Relaxed point defects in Na3As (P63cm)

Each is one defect in a periodic cell, named by the atoms that it adds and removes. Nearby atoms may have rearranged, and its site needn't be the most stable one. Unless it was free, the lattice is the bulk crystal's, which may come from another functional.

One As vacancy (As17Na54, charge +3), relaxed in r2SCAN:
71
Lattice="8.7369 0 -8.9627 -4.3685 7.5664 -8.9627 4.3685 7.5664 8.9627" pbc="T T T"
Na 4.338 7.568 -15.24
Na 5.535 4.837 -12.826
Na 5.527 10.305 -12.816
Na 1.652 7.555 -12.694
As 7.248 2.525 -11.25
As 2.986 5.042 -11.196
As -1.476 7.565 -11.225
As 2.974 10.094 -11.193
As 7.237 12.617 -11.25
Na 4.206 7.57 -10.766
Na 5.68 4.496 -9.579
Na 1.138 7.569 -9.632
Na 5.675 10.648 -9.588
Na -1.795 7.561 -8.32
Na 7.478 2.241 -8.228
Na 2.96 5.243 -8.192
Na 2.96 9.889 -8.187
Na 7.475 12.893 -8.228
Na 7.179 7.56 -7.959
Na 4.357 2.51 -6.915
Na 0.022 5.049 -6.886
Na 8.757 4.985 -6.851
Na 0.016 10.087 -6.882
Na 8.75 10.154 -6.869
Na 4.351 12.628 -6.914
As 5.827 10.065 -6.757
As 5.827 5.066 -6.749
As 1.47 7.565 -6.692
Na 4.372 7.572 -6.509
Na -1.276 7.563 -5.509
Na 7.034 2.654 -5.234
Na 2.801 4.796 -5.216
Na 2.79 10.328 -5.212
Na 7.036 12.471 -5.234
Na 7.519 7.572 -5.127
Na 2.103 7.562 -3.876
Na 1.357 2.186 -3.811
Na 5.66 5.337 -3.79
Na 10.452 7.563 -3.816
Na 5.66 9.8 -3.791
Na 1.357 12.948 -3.81
Na 0.111 4.845 -2.521
Na 8.667 5.157 -2.473
Na 8.687 9.971 -2.481
Na 0.099 10.286 -2.516
Na 4.382 2.536 -2.415
Na 4.39 12.585 -2.405
As 2.911 5.11 -2.234
As 7.236 7.572 -2.218
As 2.908 10.02 -2.236
Na 4.455 7.562 -1.823
Na 1.623 2.668 -0.744
Na 5.983 4.902 -0.711
Na 1.653 7.575 -0.687
Na 9.933 7.571 -0.712
Na 5.999 10.229 -0.715
Na 1.62 12.458 -0.75
Na 3.032 5.141 0.736
Na 3.048 9.993 0.73
Na 7.068 7.565 0.757
As 5.807 5.059 2.228
As 1.426 7.565 2.181
As 10.218 7.565 2.248
As 5.811 10.072 2.227
As 1.491 12.672 2.243
As 1.491 2.455 2.253
Na 4.365 7.569 2.42
Na 2.924 4.904 3.689
Na 7.526 7.57 3.73
Na 2.917 10.222 3.681
Na 4.335 7.562 7.038

One As vacancy (As17Na54, charge +1), relaxed in r2SCAN:
71
Lattice="8.7369 0 -8.9627 -4.3685 7.5664 -8.9627 4.3685 7.5664 8.9627" pbc="T T T"
Na 4.378 7.566 -15.283
Na 5.629 4.986 -12.784
Na 5.598 10.174 -12.777
Na 1.711 7.565 -12.701
As 7.272 2.513 -11.227
As 2.969 5.062 -11.208
As -1.468 7.568 -11.213
As 2.951 10.077 -11.204
As 7.262 12.617 -11.232
Na 4.459 7.572 -10.919
Na 1.258 7.59 -9.695
Na 5.772 4.628 -9.617
Na 5.74 10.532 -9.605
Na -1.704 7.564 -8.258
Na 7.471 2.247 -8.233
Na 2.996 5.267 -8.226
Na 7.103 7.568 -8.224
Na 2.992 9.875 -8.222
Na 7.462 12.882 -8.238
Na 4.365 2.513 -6.904
Na 8.734 5.036 -6.895
Na 0.005 5.057 -6.863
Na 0.005 10.081 -6.873
Na 8.732 10.101 -6.906
Na 4.361 12.62 -6.891
As 5.812 5.061 -6.719
As 1.476 7.568 -6.734
As 5.811 10.076 -6.722
Na 4.384 7.574 -6.479
Na -1.266 7.575 -5.256
Na 7.088 2.688 -5.229
Na 2.805 4.819 -5.227
Na 7.487 7.564 -5.213
Na 2.795 10.302 -5.224
Na 7.099 12.437 -5.227
Na 1.341 2.315 -3.773
Na 5.665 5.291 -3.763
Na 1.928 7.548 -3.843
Na 10.446 7.56 -3.782
Na 5.668 9.841 -3.768
Na 1.342 12.814 -3.773
Na 8.692 5.11 -2.48
Na 8.704 10.021 -2.484
Na 4.373 2.531 -2.415
Na -0.03 5.059 -2.384
Na -0.048 10.058 -2.404
Na 4.378 12.601 -2.409
As 2.891 10.04 -2.253
As 2.901 5.078 -2.247
As 7.247 7.573 -2.24
Na 4.418 7.552 -1.858
Na 1.572 2.696 -0.751
Na 1.566 12.427 -0.761
Na 5.955 4.869 -0.731
Na 1.48 7.56 -0.715
Na 9.961 7.571 -0.732
Na 5.982 10.252 -0.727
Na 3.041 5.177 0.719
Na 7.052 7.548 0.739
Na 3.047 9.959 0.722
As 1.469 2.496 2.236
As 5.811 5.059 2.225
As 1.462 7.566 2.216
As 10.224 7.564 2.244
As 5.815 10.071 2.225
As 1.461 12.628 2.221
Na 4.369 7.569 2.508
Na 2.876 4.913 3.707
Na 2.873 10.218 3.711
Na 7.493 7.573 3.759
Na 4.366 7.564 6.995

One As vacancy (As17Na54, charge +2, atomic moments summing to 0.2 μB), relaxed in r2SCAN:
71
Lattice="8.7369 0 -8.9627 -4.3685 7.5664 -8.9627 4.3685 7.5664 8.9627" pbc="T T T"
Na 4.353 7.569 -15.249
Na 5.577 4.925 -12.809
Na 5.567 10.227 -12.804
Na 1.688 7.563 -12.688
As 7.263 2.517 -11.239
As 2.978 5.054 -11.2
As -1.472 7.566 -11.22
As 2.968 10.081 -11.195
As 7.252 12.616 -11.24
Na 4.349 7.57 -10.825
Na 1.19 7.574 -9.659
Na 5.73 4.57 -9.594
Na 5.72 10.584 -9.595
Na -1.759 7.56 -8.291
Na 7.476 2.244 -8.227
Na 2.968 5.251 -8.212
Na 2.966 9.884 -8.212
Na 7.474 12.89 -8.228
Na 7.157 7.566 -8.079
Na 4.359 2.51 -6.914
Na 8.751 5.009 -6.853
Na 0.014 5.052 -6.884
Na 0.01 10.083 -6.884
Na 8.748 10.133 -6.872
Na 4.359 12.623 -6.907
As 5.821 5.062 -6.732
As 1.471 7.566 -6.709
As 5.821 10.073 -6.738
Na 4.372 7.575 -6.507
Na -1.263 7.567 -5.379
Na 7.05 2.679 -5.215
Na 2.803 4.807 -5.223
Na 7.501 7.57 -5.174
Na 2.789 10.317 -5.222
Na 7.06 12.453 -5.22
Na 2.026 7.559 -3.855
Na 1.342 2.232 -3.791
Na 5.656 5.331 -3.778
Na 10.459 7.563 -3.81
Na 5.659 9.804 -3.782
Na 1.343 12.899 -3.791
Na 8.682 5.126 -2.474
Na 8.704 10.003 -2.483
Na 0.026 10.165 -2.463
Na 4.382 2.536 -2.413
Na 0.038 4.952 -2.446
Na 4.385 12.592 -2.404
As 2.907 5.093 -2.243
As 7.24 7.572 -2.23
As 2.902 10.037 -2.25
Na 4.427 7.564 -1.81
Na 1.606 2.675 -0.752
Na 1.596 12.449 -0.755
Na 5.958 4.883 -0.727
Na 1.541 7.568 -0.715
Na 9.946 7.567 -0.729
Na 5.988 10.239 -0.729
Na 3.019 5.145 0.724
Na 7.075 7.559 0.746
Na 3.026 9.986 0.716
As 1.484 2.471 2.241
As 5.811 5.059 2.222
As 1.441 7.566 2.191
As 10.219 7.565 2.247
As 5.812 10.072 2.221
As 1.48 12.657 2.233
Na 4.367 7.569 2.422
Na 2.918 4.899 3.701
Na 7.511 7.568 3.74
Na 2.908 10.226 3.695
Na 4.341 7.56 7.033

One Na vacancy (As18Na53, charge -1), relaxed in r2SCAN:
71
Lattice="8.7369 0 -8.9627 -4.3685 7.5664 -8.9627 4.3685 7.5664 8.9627" pbc="T T T"
Na 4.339 7.578 -15.592
Na 5.946 5.505 -12.831
Na 5.95 9.624 -12.827
Na 1.734 7.566 -12.745
As -1.466 7.567 -11.3
As 7.264 2.48 -11.219
As 2.934 5.064 -11.233
As 2.931 10.072 -11.229
As 7.258 12.661 -11.216
As 7.295 7.568 -11.086
Na 4.341 7.565 -10.838
Na 5.815 4.883 -9.763
Na 5.814 10.255 -9.763
Na 1.006 7.569 -9.618
Na 7.389 2.435 -8.287
Na 2.973 5.267 -8.251
Na 7.387 12.716 -8.287
Na 6.989 7.567 -8.226
Na 2.97 9.867 -8.248
Na 8.7 5.105 -6.966
Na 8.703 10.027 -6.965
Na 4.378 2.534 -6.872
Na -1.466 7.559 -6.9
Na 4.376 12.604 -6.869
Na 0.005 5.017 -6.718
As 5.806 5.066 -6.746
As 1.531 7.563 -6.735
Na -0.006 10.11 -6.719
As 5.808 10.068 -6.745
Na 4.372 7.57 -6.353
Na 7.326 2.715 -5.227
Na 2.842 4.936 -5.184
Na 7.497 7.568 -5.217
Na 2.817 10.198 -5.183
Na 7.326 12.422 -5.231
Na 1.056 7.557 -3.871
Na 5.764 5.2 -3.776
Na 5.762 9.938 -3.777
Na 1.313 2.39 -3.738
Na 10.416 7.569 -3.733
Na 1.313 12.747 -3.736
Na 4.408 2.482 -2.576
Na 4.412 12.638 -2.564
Na 8.732 5.021 -2.461
Na 8.741 10.114 -2.471
As 7.232 7.574 -2.288
As 2.944 4.991 -2.227
Na 4.278 7.568 -2.164
As 2.939 10.146 -2.23
Na 0.047 4.949 -2.099
Na 0.045 10.184 -2.099
Na 5.859 4.847 -0.75
Na 1.332 7.575 -0.724
Na 9.995 7.579 -0.741
Na 5.879 10.281 -0.747
Na 1.872 2.355 -0.634
Na 1.865 12.772 -0.638
Na 3.001 5.152 0.735
Na 7.034 7.558 0.673
Na 3.011 9.981 0.734
As 1.391 2.601 2.226
As 5.821 5.046 2.229
As 10.214 7.565 2.206
As 5.827 10.08 2.23
As 1.394 12.534 2.223
As 1.487 7.565 2.255
Na 4.37 7.569 2.519
Na 7.458 7.568 3.706
Na 2.696 4.915 3.777
Na 2.695 10.22 3.777
Na 4.388 7.564 7.017

One interstitial As atom (As19Na54, charge +1), loosely relaxed in r2SCAN:
73
Lattice="8.7369 0 -8.9627 -4.3685 7.5664 -8.9627 4.3685 7.5664 8.9627" pbc="T T T"
Na 4.361 7.561 -15.25
Na 1.684 7.608 -12.675
Na 5.702 9.989 -12.671
Na 5.767 5.096 -12.626
As 7.182 2.526 -11.213
As 2.859 5.089 -11.161
As 7.35 7.431 -11.237
As -1.503 7.619 -11.166
As 2.949 10.065 -11.133
As 7.262 12.616 -11.145
Na 4.406 7.514 -10.874
Na 1.288 7.631 -9.693
Na 6.229 4.898 -9.589
Na 5.711 10.502 -9.561
Na -1.812 7.753 -8.263
Na 7.363 2.228 -8.196
Na 3.135 5.267 -8.236
Na 7.006 7.659 -8.201
Na 7.434 12.879 -8.172
Na 2.97 9.885 -8.143
Na -0.026 5.127 -7.916
Na 4.355 2.533 -6.869
Na 8.725 5.077 -6.92
Na 8.694 10.139 -6.904
Na -0.013 10.12 -6.828
Na 4.344 12.65 -6.784
As 5.809 5.098 -6.674
As 1.4 7.508 -6.684
As 5.787 10.097 -6.665
Na 4.314 7.604 -6.331
Na -1.364 7.725 -5.269
Na 7.176 2.727 -5.177
Na 2.995 4.898 -5.228
Na -0.029 5.029 -5.181
Na 7.435 7.624 -5.204
Na 2.778 10.28 -5.124
Na 7.185 12.458 -5.144
Na 1.301 2.488 -3.666
Na 5.745 5.306 -3.722
Na 1.574 7.532 -3.69
Na 10.276 7.569 -3.691
Na 5.74 9.961 -3.705
Na 1.31 12.793 -3.714
Na 8.709 5.06 -2.498
Na 4.335 12.671 -2.509
Na 4.344 2.569 -2.276
As 0.001 5.087 -2.239
As 2.967 5.171 -2.229
As 7.255 7.581 -2.191
Na -0.003 10.058 -2.23
As 2.902 10.15 -2.189
Na 8.682 10.131 -2.199
Na 4.352 7.656 -1.935
Na 6.054 4.944 -0.663
Na 5.859 10.281 -0.7
Na 1.492 12.512 -0.728
Na 1.369 3.012 -0.633
Na 1.217 7.314 -0.639
Na 9.907 7.439 -0.638
Na 2.942 9.838 0.736
Na 3.147 5.314 0.781
Na 6.989 7.628 0.795
As 1.417 2.533 2.307
As 5.801 5.098 2.297
As 1.456 7.589 2.291
As 10.21 7.581 2.3
As 5.754 10.216 2.284
As 1.536 12.644 2.276
Na 4.374 7.64 2.654
Na 2.623 10.095 3.729
Na 2.794 4.926 3.783
Na 7.467 7.629 3.827
Na 4.335 7.62 6.997

One interstitial As atom (As19Na54, charge +3), loosely relaxed in r2SCAN:
73
Lattice="8.7369 0 -8.9627 -4.3685 7.5664 -8.9627 4.3685 7.5664 8.9627" pbc="T T T"
Na 4.365 7.57 -15.425
Na 5.786 5.053 -12.706
Na 1.468 7.593 -12.704
Na 5.835 10.053 -12.708
As 7.272 2.521 -11.268
As 2.891 5.022 -11.293
As -1.456 7.56 -11.263
As 7.289 7.559 -11.291
As 2.886 10.119 -11.304
As 7.267 12.601 -11.261
Na 4.351 7.57 -10.986
Na 5.863 4.968 -9.728
Na 1.372 7.546 -9.719
Na 5.824 10.194 -9.724
Na 7.489 2.101 -8.433
Na 2.872 4.97 -8.371
Na -1.91 7.574 -8.415
Na 7.32 7.585 -8.371
Na 2.842 10.155 -8.375
Na 7.51 12.998 -8.415
As 4.339 7.574 -7.673
Na 4.377 2.551 -6.857
Na 8.675 5.042 -6.911
Na -0.005 5.078 -6.911
Na -0.003 10.071 -6.858
Na 8.697 10.092 -6.863
Na 4.374 12.591 -6.886
As 5.523 5.522 -6.72
As 1.948 7.56 -6.728
As 5.547 9.632 -6.737
Na 2.773 4.891 -5.26
Na 7.456 7.562 -5.259
Na 2.81 10.26 -5.26
Na 7.37 2.393 -5.214
Na -1.599 7.536 -5.202
Na 7.337 12.763 -5.202
Na 4.354 7.578 -4.655
Na 1.413 2.394 -3.847
Na 10.319 7.592 -3.847
Na 1.366 12.705 -3.843
Na 5.799 4.997 -3.696
Na 1.404 7.584 -3.687
Na 5.836 10.117 -3.704
Na 0.008 5.021 -2.388
Na 8.733 5.063 -2.413
Na 8.729 10.06 -2.364
Na 4.344 12.595 -2.382
Na 4.338 2.529 -2.309
As 2.929 5.102 -2.337
As 7.197 7.565 -2.338
As 2.941 10.02 -2.343
Na 0.008 10.094 -2.316
Na 4.348 7.554 -1.682
Na 9.989 7.539 -0.851
Na 1.52 2.701 -0.85
Na 5.871 5.005 -0.788
Na 1.368 7.533 -0.784
Na 5.853 10.149 -0.806
Na 1.569 12.458 -0.843
Na 2.969 5.136 0.663
Na 7.16 7.578 0.661
Na 2.958 9.982 0.655
As 5.824 10.102 2.147
As 1.43 2.501 2.172
As 5.821 5.034 2.154
As 1.418 7.56 2.155
As 10.216 7.567 2.175
As 1.426 12.641 2.18
Na 4.345 7.57 2.358
Na 2.82 4.959 3.696
Na 7.391 7.544 3.693
Na 2.87 10.204 3.692
Na 4.361 7.549 6.727

One interstitial As atom (As19Na54, charge -1), loosely relaxed in r2SCAN:
73
Lattice="8.7369 0 -8.9627 -4.3685 7.5664 -8.9627 4.3685 7.5664 8.9627" pbc="T T T"
Na 4.786 7.647 -15.051
Na 5.737 10.192 -12.857
Na 5.658 5.157 -12.825
Na 1.839 7.645 -12.802
As 2.953 5.125 -11.253
As 7.279 2.599 -11.24
As -1.509 7.591 -11.249
As 2.901 10.123 -11.22
As 7.237 12.67 -11.21
Na 4.59 7.652 -11.094
As 7.406 7.6 -10.118
Na 1.338 7.686 -9.847
Na 6.002 4.905 -9.588
Na 5.857 10.304 -9.571
Na 7.487 2.207 -8.254
Na 3.219 5.482 -8.302
Na 7.526 13.031 -8.271
Na -1.584 7.805 -8.242
Na 2.864 9.862 -8.135
Na 0.139 4.912 -7.937
Na 6.118 7.652 -7.79
Na 8.555 5.326 -7.306
Na 8.545 9.94 -7.191
Na 4.361 12.713 -7.015
Na 4.35 2.529 -6.868
As 1.452 7.469 -6.94
As 5.662 5.113 -6.557
As 5.634 10.163 -6.552
Na -0.216 9.825 -6.159
Na 4.098 7.636 -5.804
Na -0.676 6.11 -5.605
Na 7.267 2.863 -5.302
Na 2.688 4.881 -5.319
Na 7.155 12.46 -5.305
Na 7.554 7.51 -5.117
Na 2.957 10.551 -5.148
Na 1.245 2.409 -3.843
Na 1.438 7.739 -3.817
Na 1.152 12.823 -3.818
Na 5.684 5.2 -3.683
Na 10.41 7.663 -3.657
Na 5.792 9.979 -3.694
As -1.556 7.765 -3.625
Na 4.311 2.534 -2.554
Na 4.391 12.672 -2.57
Na 8.757 10.157 -2.396
As 2.892 5.107 -2.29
Na 8.694 5.099 -2.283
Na -0.061 5.222 -2.32
As 2.92 10.121 -2.252
As 7.258 7.639 -2.191
Na -0.075 10.027 -2.233
Na 4.343 7.602 -2.014
Na 1.488 2.775 -0.859
Na 1.555 12.524 -0.876
Na 6.022 10.227 -0.758
Na 5.818 4.777 -0.697
Na 9.922 7.647 -0.674
Na 1.464 7.47 -0.541
Na 6.923 7.556 0.714
Na 2.897 9.913 0.72
Na 3.056 4.939 0.783
As 1.429 12.472 2.013
As 1.313 2.787 2.056
As 5.795 5.028 2.239
As 10.316 7.602 2.238
As 5.774 10.064 2.172
As 1.51 7.631 2.411
Na 4.353 7.55 2.512
Na 2.715 10.216 3.648
Na 2.516 5.116 3.691
Na 7.49 7.539 3.744
Na 4.348 7.63 6.999

One interstitial As atom (As19Na54, charge +2, atomic moments summing to 0.4 μB), loosely relaxed in r2SCAN:
73
Lattice="8.7369 0 -8.9627 -4.3685 7.5664 -8.9627 4.3685 7.5664 8.9627" pbc="T T T"
Na 4.351 7.562 -15.366
Na 5.694 5.181 -12.723
Na 1.625 7.569 -12.722
Na 5.762 9.917 -12.737
As 7.278 2.517 -11.267
As 2.899 5.04 -11.297
As -1.468 7.557 -11.267
As 7.269 7.561 -11.298
As 2.895 10.108 -11.313
As 7.272 12.62 -11.268
Na 4.341 7.576 -10.762
Na 5.908 4.934 -9.708
Na 1.25 7.522 -9.715
Na 5.871 10.263 -9.716
Na 7.486 2.095 -8.408
Na 2.914 5.097 -8.366
Na -1.879 7.594 -8.378
Na 7.22 7.631 -8.371
Na 2.893 10.025 -8.375
Na 7.484 12.942 -8.379
As 4.344 7.589 -7.43
Na -0.027 5.043 -6.962
Na 4.366 2.577 -6.89
Na 8.663 5.062 -6.948
Na 8.734 10.093 -6.896
Na 4.387 12.602 -6.919
Na -0.03 10.062 -6.847
As 5.607 5.402 -6.699
As 1.661 7.522 -6.721
As 5.746 9.882 -6.716
Na 7.29 2.513 -5.268
Na 2.749 4.933 -5.29
Na -1.422 7.483 -5.275
Na 7.45 7.593 -5.29
Na 2.84 10.223 -5.313
Na 7.253 12.563 -5.276
Na 4.361 7.578 -4.525
Na 1.394 2.37 -3.857
Na 10.331 7.597 -3.853
Na 1.352 12.723 -3.873
Na 5.809 4.998 -3.702
Na 1.38 7.596 -3.701
Na 5.883 10.13 -3.704
Na -0.013 5.02 -2.462
Na 8.742 5.054 -2.458
Na 4.344 2.519 -2.383
As 2.953 10 -2.365
Na 0.001 10.106 -2.358
Na 8.749 10.071 -2.373
Na 4.344 12.59 -2.447
As 2.931 5.109 -2.346
As 7.197 7.568 -2.346
Na 4.369 7.543 -1.587
Na 1.518 2.708 -0.85
Na 5.917 4.943 -0.797
Na 1.319 7.507 -0.795
Na 9.991 7.532 -0.849
Na 5.868 10.208 -0.793
Na 1.568 12.473 -0.849
Na 2.985 5.13 0.672
Na 7.158 7.583 0.664
Na 2.965 9.931 0.651
As 5.832 5.016 2.134
As 1.44 7.552 2.145
As 5.822 10.092 2.146
As 1.398 2.519 2.166
As 10.203 7.59 2.167
As 1.428 12.639 2.169
Na 4.368 7.558 2.414
Na 2.763 4.923 3.701
Na 7.457 7.559 3.7
Na 2.834 10.253 3.699
Na 4.367 7.564 6.775

One interstitial Na atom (As18Na55, charge +1), relaxed in r2SCAN:
73
Lattice="8.7369 0 -8.9627 -4.3685 7.5664 -8.9627 4.3685 7.5664 8.9627" pbc="T T T"
Na 4.323 7.608 -15.41
Na 5.534 10.137 -12.785
Na 5.695 5.311 -12.733
Na 1.613 7.466 -12.745
As 7.275 2.655 -11.29
As 2.891 5.083 -11.263
As 7.305 7.527 -11.292
As -1.496 7.616 -11.253
As 2.847 10.131 -11.271
As 7.263 12.632 -11.273
Na 4.351 7.639 -11.008
Na 5.612 4.817 -9.772
Na 1.22 7.815 -9.723
Na 6.09 10.189 -9.739
Na 7.459 2.452 -8.273
Na 2.912 5.367 -8.303
Na -1.774 7.494 -8.292
Na 7.055 7.473 -8.28
Na 3.13 10.032 -8.307
Na 7.238 12.913 -8.303
Na -0.048 5.089 -7.188
Na 4.306 2.551 -7.116
Na 0.002 10.101 -7.101
Na 8.7 10.152 -7.085
As 5.786 5.062 -6.813
As 5.8 10.114 -6.777
Na 4.339 12.666 -6.755
As 1.423 7.567 -6.724
Na 8.697 5.088 -6.531
Na 4.345 7.602 -6.482
Na 6.94 2.589 -5.275
Na 2.996 4.832 -5.315
Na 7.412 7.843 -5.269
Na -1.345 7.853 -5.294
Na 2.699 10.238 -5.284
Na 7.273 12.417 -5.285
Na -0.002 5.111 -4.044
Na 1.259 2.325 -3.769
Na 5.884 5.304 -3.827
Na 10.295 7.405 -3.826
Na 1.717 7.605 -3.771
Na 5.591 10.041 -3.786
Na 1.452 12.877 -3.79
Na 4.325 2.571 -2.677
Na -0.043 10.115 -2.666
Na 8.719 10.12 -2.678
As 2.78 5.074 -2.332
As 7.252 7.631 -2.302
As 2.872 10.118 -2.294
Na 4.341 12.644 -2.237
Na 8.706 5.08 -2.121
Na 4.345 7.573 -2.036
Na -0.048 5.073 -1.229
Na 1.755 2.56 -0.804
Na 5.697 4.806 -0.786
Na 9.958 7.825 -0.781
Na 1.261 7.872 -0.81
Na 6.047 10.213 -0.771
Na 1.352 12.37 -0.77
Na 2.86 5.311 0.677
Na 7.036 7.452 0.658
Na 3.092 9.944 0.668
As 1.44 2.566 2.155
As 5.785 5.07 2.176
As 1.412 7.609 2.154
As 10.166 7.627 2.184
As 5.761 10.141 2.23
As 1.436 12.654 2.223
Na 4.339 7.591 2.482
Na 3.01 4.809 3.676
Na 7.446 7.733 3.683
Na 2.631 10.142 3.657
Na 4.301 7.614 6.938

As in place of one Na atom (As19Na53, charge +2), relaxed in r2SCAN:
72
Lattice="8.7369 0 -8.9627 -4.3685 7.5664 -8.9627 4.3685 7.5664 8.9627" pbc="T T T"
As 4.371 7.566 -14.936
Na 5.604 5.446 -12.696
Na 1.938 7.557 -12.686
Na 5.601 9.671 -12.69
As 7.302 2.495 -11.225
As 2.933 5.053 -11.206
As -1.473 7.563 -11.234
As 7.273 7.56 -11.209
As 2.934 10.061 -11.194
As 7.297 12.626 -11.236
Na 4.385 7.556 -10.759
Na 5.945 4.833 -9.712
Na 1.232 7.563 -9.723
Na 5.943 10.283 -9.72
Na 7.447 2.243 -8.311
Na 3.051 5.281 -8.251
Na -1.713 7.57 -8.315
Na 7.015 7.561 -8.258
Na 7.418 12.855 -8.323
Na 3.057 9.839 -8.243
Na 4.394 2.535 -6.956
Na 0.01 10.062 -6.96
Na 4.389 12.59 -6.963
Na 8.718 5.022 -6.945
Na -0.011 5.064 -6.935
Na 8.728 10.111 -6.943
As 5.826 5.046 -6.733
As 1.457 7.554 -6.739
As 5.838 10.083 -6.738
Na 4.369 7.573 -6.379
Na 7.173 2.711 -5.197
Na 2.834 4.864 -5.216
Na -1.228 7.571 -5.211
Na 7.481 7.554 -5.222
Na 2.818 10.267 -5.208
Na 7.168 12.418 -5.211
Na 5.749 5.198 -3.765
Na 1.632 7.548 -3.767
Na 5.75 9.927 -3.764
Na 1.387 2.368 -3.74
Na 10.365 7.549 -3.741
Na 1.366 12.771 -3.748
Na 4.403 2.489 -2.429
Na -0.012 5.036 -2.428
Na 8.754 5.005 -2.418
Na -0.012 10.082 -2.437
Na 8.762 10.097 -2.444
Na 4.39 12.62 -2.438
As 2.921 5.031 -2.24
As 7.294 7.557 -2.242
As 2.918 10.084 -2.235
Na 4.381 7.55 -2.137
Na 1.575 2.706 -0.785
Na 5.957 4.792 -0.772
Na 1.18 7.567 -0.772
Na 9.979 7.569 -0.784
Na 5.978 10.32 -0.771
Na 1.564 12.433 -0.793
Na 3.221 5.56 0.627
Na 6.684 7.548 0.625
Na 3.233 9.54 0.622
As 1.26 2.142 2.225
As 5.809 5.07 2.229
As 1.493 7.561 2.237
As 10.622 7.552 2.227
As 5.813 10.052 2.238
As 1.225 13.015 2.211
Na 4.374 7.559 2.878
Na 2.811 4.862 3.794
Na 7.489 7.564 3.793
Na 2.833 10.224 3.814
Na 4.373 7.561 6.99

As in place of one Na atom (As19Na53, charge -2), loosely relaxed in r2SCAN:
72
Lattice="8.7369 0 -8.9627 -4.3685 7.5664 -8.9627 4.3685 7.5664 8.9627" pbc="T T T"
Na 4.843 7.566 -16.193
Na 1.522 7.483 -12.754
Na 5.842 5.236 -12.618
Na 5.707 9.856 -12.648
As 7.282 7.576 -11.176
As 7.317 2.472 -11.146
As 2.906 5.029 -11.14
As 2.906 10.048 -11.136
As 7.321 12.655 -11.14
Na 4.342 7.532 -10.911
Na 5.756 4.792 -9.656
Na 5.896 10.217 -9.675
As -1.506 7.514 -9.478
Na 1.396 7.659 -9.478
Na 7.377 2.487 -8.157
Na 7.06 7.511 -8.241
Na 7.213 12.705 -8.17
Na 2.952 5.172 -8.13
Na 3.052 10.066 -8.134
Na -0.238 5.439 -7.326
Na -0.241 9.697 -7.339
Na 4.395 2.564 -6.824
Na 8.748 10.072 -6.802
As 5.823 5.073 -6.74
As 5.853 10.099 -6.737
Na 8.715 5.139 -6.595
Na 4.366 12.609 -6.563
As 1.627 7.563 -6.475
Na 4.426 7.6 -6.334
Na -1.36 7.55 -5.325
Na 7.319 2.434 -5.198
Na 2.636 5.003 -5.174
Na 7.438 7.695 -5.193
Na 2.493 10.097 -5.168
Na 7.439 12.664 -5.19
Na 1.4 2.426 -3.779
Na 5.741 5.106 -3.808
Na 10.525 7.503 -3.776
Na 5.593 10.186 -3.802
Na 1.495 12.741 -3.807
Na 1.486 7.508 -3.599
Na 8.756 10.064 -2.595
Na 8.745 5.035 -2.392
Na 4.319 2.396 -2.295
As 7.257 7.567 -2.321
Na -0.003 10.136 -2.319
As 2.917 5.006 -2.178
As 2.896 10.114 -2.19
Na 0.001 4.998 -2.116
Na 4.357 7.563 -2.093
Na 4.287 12.739 -2.021
Na 5.764 4.783 -0.773
Na 10.113 7.642 -0.763
Na 5.999 10.18 -0.768
Na 1.314 7.68 -0.63
Na 1.582 2.559 -0.499
Na 1.432 12.521 -0.493
Na 7.098 7.394 0.524
Na 2.925 5.202 0.813
Na 3.068 9.982 0.78
As 5.778 4.963 2.157
As 10.288 7.573 2.158
As 5.8 10.154 2.164
As 1.505 7.595 2.275
As 1.35 2.685 2.454
Na 4.402 7.552 2.538
As 1.39 12.486 2.479
Na 7.443 7.707 3.313
Na 2.986 4.715 3.81
Na 2.923 10.331 3.777
As 7.312 7.561 5.936
Na 4.563 7.553 7.008

As in place of one Na atom (As19Na53, charge +1, atomic moments summing to 0.4 μB), loosely relaxed in r2SCAN:
72
Lattice="8.7369 0 -8.9627 -4.3685 7.5664 -8.9627 4.3685 7.5664 8.9627" pbc="T T T"
As 4.379 7.554 -15.12
Na 5.558 5.51 -12.721
Na 2.003 7.56 -12.742
Na 5.557 9.615 -12.738
As 7.306 2.486 -11.196
As 2.929 5.055 -11.203
As -1.489 7.561 -11.206
As 7.268 7.563 -11.202
As 2.931 10.066 -11.202
As 7.307 12.637 -11.206
Na 4.375 7.558 -10.687
Na 5.965 4.803 -9.698
Na 1.214 7.564 -9.72
Na 5.965 10.301 -9.716
Na 7.516 2.138 -8.275
Na -1.808 7.581 -8.288
Na 7.446 12.929 -8.288
Na 3.047 5.256 -8.249
Na 7.036 7.554 -8.249
Na 3.06 9.842 -8.244
Na 0.025 10.071 -6.964
Na 4.373 12.581 -6.967
Na 4.387 2.51 -6.95
Na 8.742 5.027 -6.946
Na -0.014 5.074 -6.936
Na 8.721 10.117 -6.939
As 5.833 5.035 -6.73
As 1.477 7.554 -6.737
As 5.829 10.068 -6.737
Na 4.38 7.554 -6.362
Na 7.195 2.671 -5.24
Na 2.826 4.864 -5.221
Na -1.26 7.597 -5.229
Na 7.482 7.572 -5.221
Na 2.819 10.26 -5.217
Na 7.16 12.454 -5.23
Na 5.757 5.172 -3.769
Na 1.626 7.544 -3.772
Na 5.76 9.937 -3.771
Na 1.367 2.35 -3.746
Na 10.386 7.559 -3.744
Na 1.362 12.781 -3.749
Na 4.398 2.474 -2.45
Na -0.022 5.029 -2.446
Na 8.77 5.004 -2.442
Na -0.016 10.079 -2.446
Na 8.77 10.103 -2.448
Na 4.394 12.628 -2.441
As 2.925 5.044 -2.254
As 7.282 7.561 -2.253
As 2.92 10.085 -2.248
Na 4.38 7.558 -2.112
Na 1.609 2.746 -0.772
Na 5.947 4.827 -0.752
Na 1.212 7.566 -0.76
Na 9.93 7.56 -0.762
Na 5.956 10.304 -0.756
Na 1.57 12.412 -0.784
Na 3.156 5.462 0.679
Na 6.798 7.563 0.678
Na 3.189 9.611 0.656
As 1.433 2.358 2.221
As 5.809 5.072 2.237
As 10.351 7.508 2.221
As 1.482 7.587 2.239
As 5.798 10.079 2.238
As 1.31 12.866 2.221
Na 4.373 7.568 2.83
Na 2.81 4.795 3.802
Na 7.549 7.535 3.799
Na 2.797 10.286 3.817
Na 4.369 7.564 7.001
